Relaxed structures from a DFT study of Si at the Σ9 (114)[1-10] symmetric tilt grain boundary in fcc Ir

They can include metastable forms and reference structures, such as a clean host or a free molecule. Learned potentials proposed many of the starting structures, and made any amorphous part.

A periodic cell (Ir199Si), relaxed in r2SCAN with the first 36 atoms held:
200
Lattice="10.8752 0 0 5.4376 11.5349 0 0 0 23.2829" pbc="T T T"
Ir 4.758 9.458 0.509
Ir 7.477 9.458 0.509
Ir 10.196 9.458 0.509
Ir 12.914 9.458 0.509
Ir 3.399 4.571 0.567
Ir 6.117 4.571 0.567
Ir 8.836 4.571 0.567
Ir 11.555 4.571 0.567
Ir 0.68 0.226 0.78
Ir 3.399 0.226 0.78
Ir 6.117 0.226 0.78
Ir 8.836 0.226 0.78
Ir 6.117 7.232 1.702
Ir 8.836 7.232 1.702
Ir 11.555 7.232 1.702
Ir 14.274 7.232 1.702
Ir 2.039 2.496 1.785
Ir 4.758 2.496 1.785
Ir 7.477 2.496 1.785
Ir 10.196 2.496 1.785
Ir 4.758 4.405 21.476
Ir 7.477 4.405 21.476
Ir 10.196 4.405 21.476
Ir 12.914 4.405 21.476
Ir 6.117 8.802 21.663
Ir 8.836 8.802 21.663
Ir 11.555 8.802 21.663
Ir 14.274 8.802 21.663
Ir 2.039 1.825 22.407
Ir 4.758 1.825 22.407
Ir 7.477 1.825 22.407
Ir 10.196 1.825 22.407
Ir 4.758 6.691 22.827
Ir 7.477 6.691 22.827
Ir 10.196 6.691 22.827
Ir 12.914 6.691 22.827
Ir 6.118 9.693 2.723
Ir 8.837 9.697 2.722
Ir 11.556 9.695 2.722
Ir 14.275 9.697 2.722
Ir 4.758 5.188 2.885
Ir 7.479 5.188 2.885
Ir 10.197 5.189 2.884
Ir 12.915 5.19 2.885
Ir 0.679 0.719 3.388
Ir 3.395 0.721 3.388
Ir 6.117 0.718 3.387
Ir 8.838 0.721 3.387
Ir 4.758 7.767 3.961
Ir 7.478 7.767 3.961
Ir 10.196 7.768 3.961
Ir 12.915 7.768 3.962
Ir 3.394 3.277 4.195
Ir 6.119 3.272 4.182
Ir 8.842 3.277 4.196
Ir 11.556 3.274 4.188
Ir 7.479 10.38 4.891
Ir 10.197 10.382 4.889
Ir 12.915 10.383 4.889
Ir 15.633 10.381 4.891
Ir 3.395 5.846 5.214
Ir 6.118 5.844 5.207
Ir 8.841 5.846 5.214
Ir 11.556 5.838 5.212
Ir 2.036 1.369 5.628
Ir 4.756 1.371 5.625
Ir 7.482 1.371 5.625
Ir 10.202 1.369 5.628
Ir 6.119 8.447 6.211
Ir 8.838 8.444 6.21
Ir 11.556 8.441 6.21
Ir 14.275 8.444 6.21
Ir 2.029 3.895 6.477
Ir 4.76 3.899 6.462
Ir 7.475 3.899 6.462
Ir 10.207 3.895 6.477
Ir 6.119 10.974 7.142
Ir 8.837 10.972 7.141
Ir 11.557 10.976 7.135
Ir 14.276 10.973 7.141
Ir 4.758 6.523 7.493
Ir 7.48 6.522 7.492
Ir 10.207 6.515 7.498
Ir 12.905 6.515 7.498
Ir 3.39 1.961 7.898
Ir 6.118 1.959 7.899
Ir 8.846 1.962 7.898
Ir 11.556 1.965 7.928
Ir 4.759 9.046 8.518
Ir 7.477 9.045 8.517
Ir 10.193 9.059 8.509
Ir 12.919 9.059 8.509
Ir 3.397 4.579 8.636
Ir 6.118 4.576 8.631
Ir 8.839 4.579 8.637
Ir 11.556 4.643 8.813
Ir 2.042 0.095 9.444
Ir 4.759 0.097 9.44
Ir 7.483 0.097 9.44
Ir 10.199 0.096 9.444
Ir 3.402 7.123 9.833
Ir 6.119 7.134 9.833
Ir 8.835 7.123 9.833
Ir 11.557 7.161 9.832
Ir 2.054 2.728 10.035
Ir 4.76 2.726 10.018
Ir 7.476 2.727 10.018
Ir 10.182 2.729 10.036
Ir 6.12 9.693 10.768
Ir 8.844 9.695 10.766
Ir 11.558 9.723 10.76
Ir 14.272 9.694 10.766
Ir 3.431 4.828 11.173
Ir 8.806 4.829 11.174
Ir 6.118 4.851 11.181
Si 11.553 5.005 11.226
Ir 11.555 2.005 12.13
Ir 3.402 2.082 12.152
Ir 6.117 2.083 12.151
Ir 8.833 2.079 12.151
Ir 10.191 6.944 12.191
Ir 12.921 6.943 12.191
Ir 4.754 6.962 12.21
Ir 7.481 6.962 12.21
Ir 7.485 11.291 12.409
Ir 10.197 11.305 12.423
Ir 12.917 11.304 12.422
Ir 15.629 11.291 12.409
Ir 4.76 4.302 13.348
Ir 7.477 4.302 13.348
Ir 10.225 4.311 13.28
Ir 12.885 4.311 13.278
Ir 6.118 9.038 13.432
Ir 11.556 9.034 13.417
Ir 8.833 9.046 13.451
Ir 14.278 9.046 13.451
Ir 2.034 1.843 14.353
Ir 4.759 1.839 14.363
Ir 7.476 1.839 14.363
Ir 10.2 1.843 14.352
Ir 3.399 6.342 14.52
Ir 6.118 6.344 14.519
Ir 8.837 6.342 14.52
Ir 11.556 6.34 14.517
Ir 7.481 10.813 15.02
Ir 10.199 10.818 15.027
Ir 12.912 10.818 15.027
Ir 15.631 10.813 15.02
Ir 3.397 3.765 15.593
Ir 6.117 3.765 15.6
Ir 8.837 3.764 15.594
Ir 11.555 3.771 15.57
Ir 4.757 8.259 15.819
Ir 7.479 8.259 15.819
Ir 10.199 8.26 15.813
Ir 12.912 8.261 15.813
Ir 0.679 1.153 16.521
Ir 3.393 1.153 16.523
Ir 6.117 1.154 16.532
Ir 8.841 1.153 16.523
Ir 4.757 5.693 16.841
Ir 7.478 5.693 16.841
Ir 10.197 5.69 16.836
Ir 12.914 5.69 16.835
Ir 6.118 10.165 17.258
Ir 8.837 10.167 17.265
Ir 11.556 10.165 17.264
Ir 14.274 10.167 17.265
Ir 2.037 3.094 17.846
Ir 4.75 3.096 17.838
Ir 7.485 3.096 17.838
Ir 10.198 3.094 17.846
Ir 6.117 7.638 18.099
Ir 8.837 7.638 18.098
Ir 11.555 7.637 18.098
Ir 14.273 7.638 18.098
Ir 2.038 0.562 18.776
Ir 4.756 0.563 18.775
Ir 7.478 0.563 18.775
Ir 10.197 0.562 18.776
Ir 3.397 5.014 19.128
Ir 6.117 5.013 19.127
Ir 8.838 5.014 19.128
Ir 11.555 5.014 19.128
Ir 4.758 9.577 19.542
Ir 7.477 9.576 19.542
Ir 10.196 9.578 19.543
Ir 12.915 9.578 19.543
Ir 6.117 2.492 20.147
Ir 3.399 2.489 20.158
Ir 8.835 2.489 20.158
Ir 11.554 2.488 20.155
Ir 4.757 6.953 20.277
Ir 7.476 6.953 20.277
Ir 10.195 6.955 20.277
Ir 12.913 6.955 20.277
Ir 6.117 11.438 21.079
Ir 8.835 11.437 21.081
Ir 11.555 11.439 21.077
Ir 14.274 11.437 21.081

A periodic cell (Ir199Si), relaxed in r2SCAN with the first 36 atoms held:
200
Lattice="10.8752 0 0 5.4376 11.5349 0 0 0 23.2829" pbc="T T T"
Ir 4.758 9.458 0.509
Ir 7.477 9.458 0.509
Ir 10.196 9.458 0.509
Ir 12.914 9.458 0.509
Ir 3.399 4.571 0.567
Ir 6.117 4.571 0.567
Ir 8.836 4.571 0.567
Ir 11.555 4.571 0.567
Ir 0.68 0.226 0.78
Ir 3.399 0.226 0.78
Ir 6.117 0.226 0.78
Ir 8.836 0.226 0.78
Ir 6.117 7.232 1.702
Ir 8.836 7.232 1.702
Ir 11.555 7.232 1.702
Ir 14.274 7.232 1.702
Ir 2.039 2.496 1.785
Ir 4.758 2.496 1.785
Ir 7.477 2.496 1.785
Ir 10.196 2.496 1.785
Ir 4.758 4.405 21.476
Ir 7.477 4.405 21.476
Ir 10.196 4.405 21.476
Ir 12.914 4.405 21.476
Ir 6.117 8.802 21.663
Ir 8.836 8.802 21.663
Ir 11.555 8.802 21.663
Ir 14.274 8.802 21.663
Ir 2.039 1.825 22.407
Ir 4.758 1.825 22.407
Ir 7.477 1.825 22.407
Ir 10.196 1.825 22.407
Ir 4.758 6.691 22.827
Ir 7.477 6.691 22.827
Ir 10.196 6.691 22.827
Ir 12.914 6.691 22.827
Ir 6.119 9.695 2.721
Ir 8.836 9.695 2.72
Ir 11.556 9.695 2.722
Ir 14.275 9.695 2.722
Ir 4.759 5.191 2.884
Ir 7.478 5.19 2.884
Ir 10.196 5.191 2.884
Ir 12.915 5.191 2.884
Ir 0.679 0.717 3.385
Ir 3.398 0.717 3.385
Ir 6.117 0.718 3.384
Ir 8.835 0.718 3.383
Ir 4.759 7.769 3.962
Ir 7.477 7.77 3.963
Ir 10.196 7.769 3.962
Ir 12.915 7.768 3.961
Ir 3.399 3.272 4.178
Ir 6.118 3.272 4.178
Ir 8.838 3.272 4.178
Ir 11.556 3.272 4.178
Ir 7.477 10.379 4.891
Ir 10.195 10.379 4.89
Ir 12.915 10.379 4.889
Ir 15.635 10.379 4.89
Ir 3.399 5.844 5.209
Ir 6.118 5.844 5.208
Ir 8.836 5.844 5.207
Ir 11.555 5.844 5.209
Ir 2.041 1.368 5.619
Ir 4.76 1.368 5.618
Ir 7.479 1.369 5.617
Ir 10.198 1.369 5.618
Ir 6.118 8.443 6.214
Ir 8.837 8.443 6.213
Ir 11.556 8.442 6.211
Ir 14.274 8.442 6.211
Ir 2.039 3.895 6.458
Ir 4.757 3.896 6.458
Ir 7.476 3.896 6.458
Ir 10.196 3.896 6.458
Ir 6.119 10.972 7.139
Ir 8.837 10.972 7.139
Ir 11.556 10.971 7.136
Ir 14.276 10.971 7.135
Ir 4.759 6.523 7.498
Ir 7.477 6.522 7.498
Ir 10.196 6.523 7.497
Ir 12.915 6.522 7.497
Ir 3.399 1.958 7.898
Ir 6.117 1.959 7.896
Ir 8.837 1.959 7.895
Ir 11.555 1.958 7.898
Ir 4.759 9.045 8.521
Ir 7.477 9.045 8.524
Ir 10.195 9.044 8.522
Ir 12.915 9.046 8.526
Ir 3.399 4.577 8.636
Ir 6.118 4.576 8.636
Ir 8.836 4.576 8.636
Ir 11.554 4.577 8.636
Ir 2.042 0.1 9.438
Ir 4.762 0.099 9.437
Ir 7.48 0.094 9.403
Ir 10.197 0.099 9.437
Ir 3.399 7.136 9.847
Ir 6.118 7.137 9.848
Ir 8.836 7.138 9.848
Ir 11.556 7.136 9.847
Ir 2.039 2.729 10.019
Ir 4.759 2.729 10.02
Ir 7.477 2.724 10.019
Ir 10.195 2.729 10.02
Ir 6.116 9.72 10.766
Ir 8.842 9.72 10.768
Ir 11.564 9.728 10.77
Ir 14.269 9.728 10.769
Ir 3.4 4.831 11.185
Ir 6.117 4.837 11.186
Ir 8.838 4.836 11.186
Ir 11.555 4.831 11.185
Ir 3.399 2.093 12.155
Ir 6.126 2.101 12.158
Ir 8.828 2.101 12.158
Ir 11.555 2.091 12.155
Ir 4.761 6.932 12.217
Ir 7.477 6.923 12.227
Ir 10.193 6.932 12.216
Ir 12.915 6.951 12.214
Ir 7.479 11.316 12.414
Ir 10.203 11.319 12.424
Ir 15.63 11.318 12.423
Ir 12.916 11.28 12.527
Ir 2.04 4.311 13.351
Ir 4.762 4.299 13.353
Ir 7.477 4.283 13.355
Ir 10.193 4.3 13.353
Ir 6.121 9.035 13.419
Ir 8.832 9.034 13.42
Ir 11.528 9.025 13.405
Ir 14.302 9.027 13.403
Ir 7.477 1.729 14.38
Ir 2.039 1.837 14.364
Ir 4.761 1.823 14.362
Ir 10.192 1.823 14.363
Ir 3.396 6.35 14.532
Ir 6.117 6.347 14.535
Ir 8.838 6.348 14.535
Ir 11.558 6.351 14.531
Ir 7.477 10.819 15.022
Ir 10.214 10.803 15.028
Si 12.915 10.77 14.964
Ir 15.617 10.801 15.028
Ir 6.12 3.746 15.604
Ir 8.833 3.746 15.604
Ir 3.402 3.759 15.602
Ir 11.551 3.759 15.602
Ir 4.756 8.269 15.825
Ir 7.477 8.267 15.82
Ir 10.198 8.269 15.825
Ir 12.915 8.369 15.752
Ir 0.68 1.151 16.536
Ir 3.398 1.151 16.536
Ir 6.103 1.168 16.552
Ir 8.848 1.168 16.552
Ir 4.754 5.692 16.847
Ir 7.477 5.684 16.846
Ir 10.2 5.691 16.847
Ir 12.915 5.68 16.848
Ir 6.114 10.17 17.267
Ir 8.841 10.17 17.267
Ir 11.562 10.18 17.259
Ir 14.268 10.18 17.259
Ir 2.039 3.099 17.849
Ir 4.756 3.09 17.858
Ir 7.477 3.097 17.856
Ir 10.197 3.091 17.858
Ir 6.115 7.64 18.099
Ir 8.837 7.641 18.099
Ir 11.563 7.642 18.084
Ir 14.266 7.642 18.084
Ir 2.039 0.568 18.782
Ir 4.753 0.559 18.785
Ir 7.477 0.564 18.779
Ir 10.2 0.559 18.784
Ir 3.404 5.007 19.134
Ir 6.116 5.016 19.134
Ir 8.837 5.016 19.134
Ir 11.549 5.006 19.134
Ir 4.764 9.576 19.549
Ir 7.477 9.578 19.545
Ir 10.19 9.576 19.549
Ir 12.915 9.573 19.537
Ir 3.395 2.489 20.167
Ir 6.117 2.487 20.161
Ir 8.835 2.487 20.161
Ir 11.557 2.489 20.167
Ir 4.751 6.958 20.274
Ir 7.476 6.952 20.277
Ir 10.202 6.958 20.273
Ir 12.913 6.96 20.27
Ir 6.122 11.436 21.093
Ir 8.832 11.437 21.094
Ir 11.553 11.434 21.079
Ir 14.275 11.434 21.078

A periodic cell (Ir199Si), relaxed in r2SCAN with the first 36 atoms held:
200
Lattice="10.8752 0 0 5.4376 11.5349 0 0 0 23.2829" pbc="T T T"
Ir 4.758 9.458 0.509
Ir 7.477 9.458 0.509
Ir 10.196 9.458 0.509
Ir 12.914 9.458 0.509
Ir 3.399 4.571 0.567
Ir 6.117 4.571 0.567
Ir 8.836 4.571 0.567
Ir 11.555 4.571 0.567
Ir 0.68 0.226 0.78
Ir 3.399 0.226 0.78
Ir 6.117 0.226 0.78
Ir 8.836 0.226 0.78
Ir 6.117 7.232 1.702
Ir 8.836 7.232 1.702
Ir 11.555 7.232 1.702
Ir 14.274 7.232 1.702
Ir 2.039 2.496 1.785
Ir 4.758 2.496 1.785
Ir 7.477 2.496 1.785
Ir 10.196 2.496 1.785
Ir 4.758 4.405 21.476
Ir 7.477 4.405 21.476
Ir 10.196 4.405 21.476
Ir 12.914 4.405 21.476
Ir 6.117 8.802 21.663
Ir 8.836 8.802 21.663
Ir 11.555 8.802 21.663
Ir 14.274 8.802 21.663
Ir 2.039 1.825 22.407
Ir 4.758 1.825 22.407
Ir 7.477 1.825 22.407
Ir 10.196 1.825 22.407
Ir 4.758 6.691 22.827
Ir 7.477 6.691 22.827
Ir 10.196 6.691 22.827
Ir 12.914 6.691 22.827
Ir 6.12 9.697 2.719
Ir 8.835 9.697 2.719
Ir 11.551 9.695 2.725
Ir 14.28 9.696 2.724
Ir 4.76 5.194 2.883
Ir 7.478 5.197 2.886
Ir 10.196 5.194 2.883
Ir 12.915 5.196 2.882
Ir 0.676 0.717 3.384
Ir 3.401 0.716 3.385
Ir 6.123 0.718 3.376
Ir 8.829 0.718 3.375
Ir 4.763 7.771 3.961
Ir 7.478 7.776 3.965
Ir 10.192 7.77 3.961
Ir 12.915 7.769 3.961
Ir 3.399 3.274 4.173
Ir 6.121 3.275 4.171
Ir 8.835 3.275 4.17
Ir 11.557 3.274 4.173
Ir 7.478 10.381 4.895
Ir 10.202 10.377 4.876
Ir 12.915 10.381 4.89
Ir 15.629 10.376 4.877
Ir 6.114 5.842 5.211
Ir 8.84 5.843 5.212
Ir 3.401 5.852 5.205
Ir 11.553 5.852 5.205
Ir 2.041 1.376 5.614
Ir 4.764 1.369 5.608
Ir 7.479 1.373 5.615
Ir 10.194 1.369 5.608
Ir 6.118 8.448 6.216
Ir 8.838 8.448 6.216
Ir 11.555 8.447 6.211
Ir 14.276 8.447 6.211
Ir 2.039 3.91 6.451
Ir 4.757 3.903 6.452
Ir 7.477 3.905 6.455
Ir 10.196 3.904 6.452
Ir 11.551 10.983 7.127
Ir 14.281 10.982 7.128
Ir 6.131 10.992 7.152
Ir 8.826 10.992 7.152
Ir 4.758 6.529 7.51
Ir 7.477 6.526 7.506
Ir 10.197 6.529 7.509
Ir 12.916 6.522 7.498
Ir 3.423 1.989 7.855
Ir 6.121 1.965 7.893
Ir 8.834 1.965 7.893
Ir 11.531 1.989 7.855
Ir 4.757 9.059 8.518
Ir 7.478 9.067 8.517
Ir 10.198 9.058 8.519
Ir 12.915 9.059 8.519
Ir 3.391 4.57 8.636
Ir 6.115 4.576 8.633
Ir 8.839 4.576 8.633
Ir 11.564 4.57 8.636
Si 2.041 0.048 9.434
Ir 4.732 0.102 9.408
Ir 7.48 0.11 9.44
Ir 10.23 0.101 9.409
Ir 3.4 7.154 9.852
Ir 6.119 7.16 9.858
Ir 8.837 7.16 9.859
Ir 11.555 7.154 9.851
Ir 2.04 2.616 9.993
Ir 4.75 2.728 10.015
Ir 7.477 2.733 10.015
Ir 10.205 2.729 10.015
Ir 11.555 9.732 10.767
Ir 14.278 9.732 10.767
Ir 6.125 9.763 10.754
Ir 8.833 9.766 10.753
Ir 3.393 4.834 11.173
Ir 6.118 4.841 11.178
Ir 8.838 4.841 11.178
Ir 11.562 4.835 11.173
Ir 6.117 2.086 12.149
Ir 8.838 2.087 12.149
Ir 3.398 2.068 12.152
Ir 11.556 2.066 12.151
Ir 4.753 6.928 12.223
Ir 10.201 6.928 12.223
Ir 12.915 6.944 12.216
Ir 7.478 6.954 12.213
Ir 10.196 11.31 12.437
Ir 12.917 11.31 12.421
Ir 15.638 11.311 12.437
Ir 7.479 11.28 12.49
Ir 2.04 4.296 13.338
Ir 4.757 4.298 13.34
Ir 7.478 4.297 13.341
Ir 10.199 4.298 13.34
Ir 6.115 9.025 13.42
Ir 8.84 9.025 13.421
Ir 11.555 9.03 13.423
Ir 14.275 9.029 13.425
Ir 2.039 1.833 14.361
Ir 4.759 1.835 14.364
Ir 7.476 1.832 14.361
Ir 10.194 1.834 14.364
Ir 3.398 6.339 14.532
Ir 6.119 6.339 14.53
Ir 8.836 6.339 14.53
Ir 11.557 6.338 14.532
Ir 10.2 10.808 15.03
Ir 12.915 10.809 15.027
Ir 15.631 10.808 15.03
Ir 7.478 10.804 15.052
Ir 3.398 3.76 15.6
Ir 6.118 3.761 15.601
Ir 8.835 3.761 15.601
Ir 11.555 3.76 15.6
Ir 4.755 8.258 15.823
Ir 7.477 8.254 15.829
Ir 10.199 8.258 15.823
Ir 12.915 8.258 15.823
Ir 0.679 1.15 16.533
Ir 3.399 1.15 16.533
Ir 6.118 1.15 16.532
Ir 8.835 1.151 16.532
Ir 4.758 5.686 16.849
Ir 7.477 5.687 16.848
Ir 10.196 5.686 16.849
Ir 12.915 5.686 16.85
Ir 6.116 10.161 17.265
Ir 8.838 10.161 17.266
Ir 11.556 10.161 17.265
Ir 14.275 10.162 17.265
Ir 2.039 3.089 17.851
Ir 4.758 3.088 17.852
Ir 7.476 3.089 17.852
Ir 10.195 3.088 17.852
Ir 6.117 7.634 18.101
Ir 8.836 7.634 18.101
Ir 11.555 7.634 18.102
Ir 14.273 7.634 18.101
Ir 2.039 0.561 18.782
Ir 4.758 0.559 18.781
Ir 7.476 0.559 18.781
Ir 10.195 0.559 18.781
Ir 3.399 5.009 19.133
Ir 6.117 5.01 19.134
Ir 8.836 5.01 19.134
Ir 11.554 5.01 19.133
Ir 4.757 9.576 19.546
Ir 7.477 9.576 19.545
Ir 10.197 9.575 19.546
Ir 12.915 9.576 19.546
Ir 3.397 2.487 20.161
Ir 6.116 2.487 20.161
Ir 8.835 2.488 20.161
Ir 11.554 2.487 20.161
Ir 4.756 6.953 20.278
Ir 7.476 6.954 20.278
Ir 10.195 6.953 20.278
Ir 12.914 6.954 20.278
Ir 6.117 11.436 21.082
Ir 8.836 11.436 21.082
Ir 11.555 11.435 21.082
Ir 14.274 11.435 21.082

A periodic cell (Ir199Si), relaxed in r2SCAN with the first 36 atoms held:
200
Lattice="10.8752 0 0 5.4376 11.5349 0 0 0 23.2829" pbc="T T T"
Ir 4.758 9.458 0.509
Ir 7.477 9.458 0.509
Ir 10.196 9.458 0.509
Ir 12.914 9.458 0.509
Ir 3.399 4.571 0.567
Ir 6.117 4.571 0.567
Ir 8.836 4.571 0.567
Ir 11.555 4.571 0.567
Ir 0.68 0.226 0.78
Ir 3.399 0.226 0.78
Ir 6.117 0.226 0.78
Ir 8.836 0.226 0.78
Ir 6.117 7.232 1.702
Ir 8.836 7.232 1.702
Ir 11.555 7.232 1.702
Ir 14.274 7.232 1.702
Ir 2.039 2.496 1.785
Ir 4.758 2.496 1.785
Ir 7.477 2.496 1.785
Ir 10.196 2.496 1.785
Ir 4.758 4.405 21.476
Ir 7.477 4.405 21.476
Ir 10.196 4.405 21.476
Ir 12.914 4.405 21.476
Ir 6.117 8.802 21.663
Ir 8.836 8.802 21.663
Ir 11.555 8.802 21.663
Ir 14.274 8.802 21.663
Ir 2.039 1.825 22.407
Ir 4.758 1.825 22.407
Ir 7.477 1.825 22.407
Ir 10.196 1.825 22.407
Ir 4.758 6.691 22.827
Ir 7.477 6.691 22.827
Ir 10.196 6.691 22.827
Ir 12.914 6.691 22.827
Ir 6.118 9.698 2.728
Ir 8.833 9.698 2.727
Ir 11.556 9.697 2.724
Ir 14.278 9.698 2.727
Ir 4.76 5.189 2.876
Ir 7.476 5.189 2.876
Ir 10.197 5.188 2.883
Ir 12.915 5.188 2.882
Ir 0.679 0.714 3.392
Ir 3.384 0.722 3.386
Ir 6.117 0.714 3.377
Ir 8.849 0.721 3.387
Ir 4.755 7.767 3.961
Ir 7.481 7.767 3.961
Ir 10.194 7.772 3.959
Ir 12.917 7.773 3.96
Ir 3.401 3.271 4.173
Ir 6.119 3.275 4.183
Ir 8.836 3.271 4.174
Ir 11.556 3.272 4.181
Ir 7.47 10.387 4.903
Ir 10.193 10.383 4.893
Ir 12.918 10.383 4.894
Ir 15.641 10.388 4.903
Ir 3.404 5.845 5.196
Ir 8.832 5.846 5.196
Ir 11.556 5.846 5.202
Ir 6.118 5.851 5.209
Ir 4.759 1.368 5.615
Ir 7.48 1.368 5.616
Ir 2.034 1.376 5.654
Ir 10.206 1.377 5.657
Ir 6.118 8.443 6.213
Ir 8.83 8.45 6.211
Ir 11.556 8.442 6.208
Ir 14.282 8.45 6.212
Ir 2.04 3.896 6.448
Ir 10.193 3.897 6.448
Ir 4.754 3.891 6.452
Ir 7.479 3.891 6.452
Ir 11.556 10.968 7.147
Ir 8.832 10.973 7.152
Ir 14.28 10.975 7.152
Ir 6.119 11.086 7.215
Ir 4.755 6.516 7.488
Ir 7.481 6.516 7.489
Ir 10.199 6.519 7.481
Ir 12.913 6.519 7.481
Ir 6.118 1.942 7.904
Ir 3.419 1.961 7.889
Ir 8.817 1.961 7.889
Si 11.556 1.95 7.901
Ir 4.762 9.04 8.518
Ir 7.474 9.039 8.518
Ir 10.195 9.042 8.518
Ir 12.916 9.041 8.518
Ir 11.555 4.546 8.602
Ir 3.39 4.57 8.629
Ir 6.117 4.569 8.626
Ir 8.844 4.57 8.629
Ir 2.055 0.037 9.515
Ir 10.184 0.037 9.515
Ir 4.759 0.084 9.466
Ir 7.48 0.084 9.466
Ir 3.397 7.108 9.817
Ir 6.118 7.108 9.82
Ir 8.839 7.109 9.818
Ir 11.556 7.114 9.823
Ir 2.012 2.69 9.958
Ir 4.752 2.727 10.015
Ir 7.484 2.727 10.016
Ir 10.222 2.692 9.959
Ir 6.12 9.664 10.782
Ir 8.847 9.662 10.786
Ir 11.557 9.672 10.775
Ir 14.268 9.662 10.786
Ir 3.397 4.836 11.175
Ir 6.119 4.833 11.176
Ir 8.839 4.837 11.175
Ir 11.556 4.819 11.165
Ir 3.393 2.091 12.138
Ir 6.117 2.07 12.139
Ir 8.842 2.088 12.137
Ir 11.555 2.082 12.127
Ir 4.754 6.953 12.196
Ir 7.481 6.955 12.195
Ir 10.197 6.965 12.192
Ir 12.914 6.966 12.192
Ir 7.48 11.306 12.408
Ir 10.198 11.303 12.407
Ir 12.915 11.301 12.407
Ir 15.634 11.305 12.408
Ir 2.038 4.293 13.333
Ir 4.758 4.293 13.336
Ir 7.479 4.293 13.336
Ir 10.199 4.293 13.333
Ir 6.118 9.034 13.437
Ir 8.837 9.027 13.449
Ir 11.556 9.03 13.441
Ir 14.274 9.028 13.449
Ir 2.036 1.824 14.348
Ir 4.753 1.824 14.346
Ir 7.482 1.825 14.346
Ir 10.198 1.824 14.348
Ir 3.398 6.339 14.515
Ir 6.118 6.341 14.514
Ir 8.838 6.339 14.514
Ir 11.556 6.341 14.511
Ir 7.478 10.812 15.032
Ir 10.196 10.813 15.025
Ir 12.915 10.813 15.025
Ir 15.634 10.812 15.032
Ir 3.398 3.756 15.593
Ir 6.117 3.752 15.592
Ir 8.837 3.756 15.593
Ir 11.555 3.755 15.592
Ir 4.758 8.257 15.818
Ir 7.477 8.257 15.819
Ir 10.196 8.258 15.819
Ir 12.915 8.257 15.819
Ir 0.68 1.15 16.527
Ir 3.398 1.151 16.526
Ir 6.117 1.153 16.524
Ir 8.836 1.151 16.526
Ir 4.759 5.684 16.837
Ir 7.477 5.684 16.837
Ir 10.197 5.685 16.837
Ir 12.915 5.685 16.838
Ir 6.118 10.161 17.265
Ir 8.838 10.161 17.264
Ir 11.556 10.162 17.262
Ir 14.274 10.161 17.264
Ir 2.039 3.089 17.848
Ir 4.758 3.089 17.847
Ir 7.477 3.089 17.847
Ir 10.196 3.089 17.848
Ir 6.117 7.631 18.098
Ir 8.836 7.631 18.098
Ir 11.555 7.631 18.098
Ir 14.274 7.632 18.098
Ir 2.038 0.559 18.777
Ir 4.757 0.56 18.776
Ir 7.478 0.56 18.776
Ir 10.196 0.56 18.777
Ir 3.399 5.012 19.126
Ir 6.118 5.012 19.126
Ir 8.836 5.012 19.126
Ir 11.555 5.012 19.126
Ir 4.758 9.574 19.542
Ir 7.477 9.574 19.542
Ir 10.195 9.574 19.541
Ir 12.915 9.575 19.541
Ir 3.397 2.488 20.159
Ir 6.116 2.488 20.158
Ir 8.835 2.488 20.159
Ir 11.554 2.488 20.158
Ir 4.757 6.951 20.278
Ir 7.476 6.951 20.278
Ir 10.195 6.952 20.278
Ir 12.914 6.952 20.278
Ir 6.117 11.436 21.085
Ir 8.836 11.436 21.079
Ir 11.555 11.435 21.077
Ir 14.274 11.436 21.081
